Relaxed point defects in SiSe2 (P21/c)

Each is one defect in a periodic cell, named by the atoms that it adds and removes. Nearby atoms may have rearranged, and its site needn't be the most stable one. Unless it was free, the lattice is the bulk crystal's, which may come from another functional.

Bi in place of one Se atom (BiSe47Si24, charge -1), relaxed in r2SCAN+rVV10:
72
Lattice="-7.3526 0 6.131 4.2006 0 12.1188 0 16.9841 0" pbc="T T T"
Se -0.19 3.077 1.307
Se -0.316 16.18 1.417
Se -0.175 7.654 1.584
Se -0.275 11.558 1.564
Si -1.144 9.573 2.329
Si 0.127 7.374 3.85
Si -2.968 13.705 3.902
Se -3.977 3.272 4.456
Se -4.025 7.215 4.525
Se -0.567 0.843 4.592
Se -0.814 5.441 4.562
Se -0.821 9.349 4.567
Se -0.807 13.94 4.573
Se -3.849 15.693 4.592
Se -3.915 11.782 4.694
Si 1.367 5.069 5.306
Si -4.886 5.212 5.252
Si -1.676 15.938 5.32
Si -6.69 1.107 6.725
Si -0.368 1.094 6.86
Si -3.503 11.819 6.942
Se -4.525 1.252 7.359
Se -4.454 5.216 7.474
Se -1.338 3.037 7.588
Se 1.648 5.315 7.606
Se -1.237 7.697 7.639
Se -4.379 9.825 7.638
Se 1.911 9.819 7.589
Se -1.341 11.591 7.635
Se -1.353 16.14 7.576
Se -4.443 13.742 7.732
Se 1.835 13.712 7.685
Se 1.72 1.342 7.767
Si -5.368 3.239 8.264
Si 0.789 3.364 8.356
Si -2.226 9.611 8.379
Si -0.943 7.45 9.893
Si 2.262 13.635 9.934
Si -4.012 13.681 9.978
Se -1.646 0.772 10.633
Se 1.192 3.294 10.604
Se -1.863 5.482 10.61
Se -1.931 9.377 10.628
Se 1.36 15.608 10.637
Se -5.104 7.126 10.725
Se 1.191 7.237 10.678
Se 1.34 11.711 10.749
Se -1.842 13.874 10.663
Se -4.851 15.69 10.676
Bi -4.863 2.828 10.775
Se -4.978 11.767 10.764
Si 0.287 5.241 11.347
Si 3.53 15.882 11.313
Si -2.686 15.875 11.392
Si -1.414 1.096 12.886
Si -4.561 11.805 13.014
Si 1.761 11.789 13.003
Se -2.325 3.079 13.588
Se 0.731 5.27 13.584
Se -2.405 16.156 13.636
Se 0.722 1.33 13.651
Se -2.325 7.676 13.677
Se 0.891 9.803 13.725
Se -2.399 11.571 13.709
Se 0.81 13.717 13.766
Si -0.178 3.323 14.339
Si -3.286 9.592 14.449
Si -1.977 7.411 15.923
Se -2.905 0.805 16.61
Se -2.855 5.439 16.659
Se -2.958 9.333 16.69
Se -2.924 13.896 16.726

Bi in place of one Se atom (BiSe47Si24, charge +1), relaxed in r2SCAN+rVV10:
72
Lattice="-7.3526 0 6.131 4.2006 0 12.1188 0 16.9841 0" pbc="T T T"
Se -0.177 2.978 1.534
Se -0.222 7.661 1.536
Se -0.306 16.066 1.488
Se -0.305 11.563 1.571
Si -1.205 9.587 2.297
Si 0.117 7.445 3.773
Si -2.964 13.669 3.91
Se -0.868 0.897 4.399
Se -3.895 3.241 4.502
Se -0.681 5.432 4.528
Se -0.908 9.328 4.547
Se -4.036 7.129 4.571
Se -0.786 13.929 4.588
Se -3.891 11.747 4.705
Se -3.847 15.648 4.664
Si -4.901 5.141 5.283
Si -1.669 15.906 5.29
Si 1.454 5.408 5.351
Si -0.475 1.262 6.587
Si -6.691 1.001 6.86
Se 1.799 1.759 6.973
Si -3.516 11.82 6.961
Se -4.513 1.174 7.517
Se -1.351 3.153 7.526
Se -4.507 5.173 7.548
Se -1.144 16.279 7.499
Se 1.658 5.563 7.642
Se -1.352 7.657 7.642
Se -4.439 9.837 7.646
Se 1.9 9.783 7.621
Se -1.365 11.553 7.687
Se 1.848 13.691 7.683
Se -4.446 13.75 7.747
Si 0.812 3.549 8.177
Si -5.346 3.166 8.314
Si -2.303 9.598 8.401
Si -1.009 7.431 9.875
Si 2.268 13.64 9.93
Si -4.034 13.654 9.992
Se 1.238 3.197 10.4
Se -1.868 5.391 10.612
Se -5.068 7.359 10.646
Se 1.388 15.642 10.622
Se -1.72 0.766 10.703
Se 1.107 7.147 10.703
Se -1.95 9.335 10.656
Se 1.32 11.732 10.742
Se -1.862 13.898 10.668
Se -4.91 15.651 10.719
Se -4.969 11.731 10.787
Bi -4.322 3.295 10.88
Si 0.31 5.092 11.313
Si -2.757 15.844 11.45
Si 3.539 15.843 11.362
Si -1.433 1.023 12.962
Si -4.557 11.767 13.043
Si 1.735 11.804 12.992
Se 0.792 5.158 13.539
Se 0.739 1.256 13.625
Se -2.314 7.62 13.724
Se 0.844 9.811 13.686
Se -2.465 16.117 13.7
Se -2.301 2.991 13.78
Se -2.401 11.521 13.758
Se 0.795 13.731 13.784
Si -0.108 3.239 14.38
Si -3.3 9.543 14.483
Si -2 7.347 15.971
Se -2.885 0.807 16.744
Se -2.866 5.352 16.709
Se -2.993 9.259 16.73
Se -2.92 13.875 16.749

Bi in place of one Se atom (BiSe47Si24, atomic moments summing to 0.6 μB), relaxed in r2SCAN+rVV10:
72
Lattice="-7.3526 0 6.131 4.2006 0 12.1188 0 16.9841 0" pbc="T T T"
Se -0.197 3.039 1.389
Se -0.327 16.154 1.434
Se -0.179 7.628 1.575
Se -0.259 11.54 1.573
Si -1.142 9.559 2.326
Si 0.131 7.357 3.828
Si -2.929 13.701 3.886
Se -3.985 3.271 4.461
Se -4.03 7.208 4.539
Se -0.686 0.884 4.603
Se -0.787 5.404 4.57
Se -0.814 9.311 4.568
Se -0.761 13.946 4.574
Se -3.804 15.699 4.581
Se -3.881 11.787 4.678
Si -4.902 5.212 5.24
Si -1.653 15.914 5.322
Si 1.372 5.146 5.353
Si -6.706 1.071 6.746
Si -0.423 1.121 6.863
Si -3.493 11.832 6.932
Se -4.526 1.232 7.354
Se -4.465 5.227 7.473
Se -1.358 3.069 7.612
Se 1.653 5.352 7.64
Se -1.276 7.683 7.641
Se -4.394 9.842 7.612
Se 1.917 9.814 7.576
Se -1.339 11.581 7.646
Se -1.331 16.14 7.574
Se 1.712 1.4 7.655
Se 1.842 13.707 7.678
Se -4.437 13.758 7.714
Si -5.355 3.236 8.191
Si 0.784 3.389 8.361
Si -2.253 9.611 8.375
Si -0.978 7.448 9.891
Si 2.265 13.63 9.925
Si -4.015 13.684 9.961
Se -1.656 0.778 10.65
Se 1.201 3.286 10.599
Se -1.867 5.464 10.631
Se -1.967 9.365 10.628
Se 1.361 15.615 10.618
Se -5.081 7.126 10.707
Se 1.159 7.231 10.677
Se 1.347 11.703 10.737
Se -1.846 13.893 10.654
Se -4.87 15.686 10.681
Bi -4.733 2.904 10.754
Se -4.962 11.766 10.752
Si 3.52 15.869 11.319
Si 0.288 5.23 11.357
Si -2.708 15.872 11.402
Si -1.421 1.082 12.909
Si -4.551 11.802 13.006
Si 1.784 11.777 12.988
Se -2.339 3.057 13.636
Se 0.73 5.269 13.594
Se -2.411 16.144 13.647
Se 0.719 1.331 13.651
Se -2.317 7.677 13.687
Se 0.899 9.798 13.718
Se -2.391 11.573 13.713
Se 0.854 13.716 13.756
Si -0.177 3.322 14.343
Si -3.285 9.596 14.451
Si -1.985 7.418 15.932
Se -2.918 0.808 16.635
Se -2.867 5.44 16.663
Se -2.965 9.335 16.696
Se -2.923 13.895 16.729

Bi in place of one Se atom (BiSe47Si24, charge +3), loosely relaxed in r2SCAN+rVV10:
72
Lattice="-7.3526 0 6.131 4.2006 0 12.1188 0 16.9841 0" pbc="T T T"
Se -0.289 3.141 1.362
Se -0.295 7.597 1.496
Se -0.254 11.527 1.579
Se -0.399 16.184 1.59
Si -1.208 9.588 2.287
Si 0.133 7.454 3.688
Si -2.803 13.851 3.956
Bi -0.993 2.703 4.254
Se -3.972 3.192 4.357
Se -3.939 7.174 4.487
Se -0.789 9.311 4.542
Se -3.828 11.972 4.726
Se -0.624 14.032 4.697
Se -3.581 15.922 4.678
Se -0.844 5.517 4.793
Si -4.788 5.231 5.245
Si 1.411 5.199 5.273
Si -1.524 15.884 5.642
Si -0.375 0.64 6.831
Si -6.763 1.013 6.85
Si -3.47 11.891 6.989
Se -1.271 2.794 7.273
Se 1.795 1.129 7.413
Se 1.876 5.1 7.475
Se -4.357 5.204 7.506
Se -4.602 1.313 7.561
Se -1.342 7.666 7.591
Se -4.394 9.878 7.582
Se 1.914 9.767 7.662
Se -1.319 11.582 7.696
Se 1.885 13.693 7.748
Se -4.456 13.778 7.814
Se -1.396 15.939 7.926
Si 0.918 3.13 8.105
Si -5.421 3.332 8.183
Si -2.268 9.616 8.372
Si -1.011 7.374 9.822
Si 2.255 13.641 10
Si -4.063 13.646 10.065
Se 1.14 3.107 10.37
Se -5.305 3.141 10.506
Se -1.88 5.353 10.529
Se 1.176 7.106 10.482
Se -5.081 7.105 10.578
Se -1.966 9.279 10.62
Se -1.833 0.795 10.721
Se 1.337 15.651 10.663
Se -5 11.719 10.83
Se 1.302 11.743 10.82
Se -1.904 13.843 10.802
Se -4.911 15.664 10.792
Si 0.294 5.117 11.148
Si 3.46 15.859 11.431
Si -2.756 15.831 11.518
Si -1.448 1.012 12.943
Si -4.551 11.76 13.08
Si 1.77 11.845 13.054
Se 0.769 5.217 13.408
Se 0.772 1.304 13.528
Se -2.329 3.005 13.682
Se -2.32 7.599 13.685
Se 0.835 9.864 13.767
Se -2.382 11.517 13.766
Se 0.947 13.843 13.83
Se -2.342 16.084 13.761
Si -0.145 3.289 14.149
Si -3.275 9.54 14.479
Si -1.939 7.367 15.904
Se -2.739 5.326 16.672
Se -2.896 9.248 16.726
Se -2.899 0.8 16.758
Se -2.946 13.91 16.886

Bi in place of one Se atom (BiSe47Si24, charge +2, atomic moments summing to 0.6 μB), loosely relaxed in r2SCAN+rVV10:
72
Lattice="-7.3526 0 6.131 4.2006 0 12.1188 0 16.9841 0" pbc="T T T"
Se -0.395 16.129 1.429
Se -0.255 7.643 1.519
Se -0.322 11.543 1.53
Se -0.258 2.972 1.635
Si -1.201 9.573 2.303
Si 0.108 7.399 3.751
Si -2.96 13.731 3.881
Bi 0.475 0.652 4.176
Se -3.922 3.246 4.404
Se -0.773 5.42 4.534
Se -0.826 9.322 4.542
Se -4.008 7.172 4.566
Se -0.767 13.736 4.591
Se -3.625 15.827 4.605
Se -4.023 11.903 4.723
Si -4.877 5.165 5.207
Si 1.385 5.212 5.206
Si -1.486 15.746 5.364
Si -6.738 1.052 6.808
Si -0.078 0.99 6.881
Si -3.597 11.894 6.977
Se -1.142 2.96 7.35
Se 1.868 5.273 7.434
Se -4.553 1.286 7.513
Se -4.45 5.195 7.471
Se -1.375 7.732 7.594
Se 1.914 9.739 7.608
Se -4.488 9.895 7.627
Se -1.199 16.115 7.588
Se -1.446 11.647 7.686
Se 1.768 13.633 7.728
Se 1.987 1.344 7.778
Se -4.583 13.831 7.77
Si 0.948 3.359 8.241
Si -5.379 3.296 8.255
Si -2.336 9.647 8.382
Si -1.009 7.467 9.83
Si -4.148 13.646 9.987
Si 2.193 13.614 9.967
Se -4.961 3.249 10.539
Se 1.229 3.328 10.499
Se 1.16 7.261 10.541
Se -1.893 0.892 10.632
Se -1.859 5.466 10.563
Se -5.064 7.149 10.564
Se -1.992 9.369 10.622
Se 1.292 15.635 10.612
Se -1.999 13.962 10.695
Se -5.016 11.729 10.805
Se 1.238 11.715 10.772
Se -5.016 15.572 11.096
Si 0.301 5.275 11.262
Si 3.449 15.898 11.277
Si -2.731 15.963 11.496
Si -1.439 1.173 12.877
Si 1.704 11.776 13.013
Si -4.579 11.743 13.076
Se 0.733 1.384 13.525
Se 0.781 5.305 13.507
Se -2.318 3.136 13.621
Se -2.279 7.643 13.7
Se -2.412 11.547 13.735
Se -2.29 16.187 13.693
Se 0.818 9.817 13.777
Se 0.811 13.751 13.77
Si -0.14 3.372 14.274
Si -3.275 9.549 14.465
Si -1.964 7.394 15.947
Se -2.904 0.86 16.701
Se -2.847 5.397 16.674
Se -2.942 9.309 16.712
Se -2.98 13.931 16.725
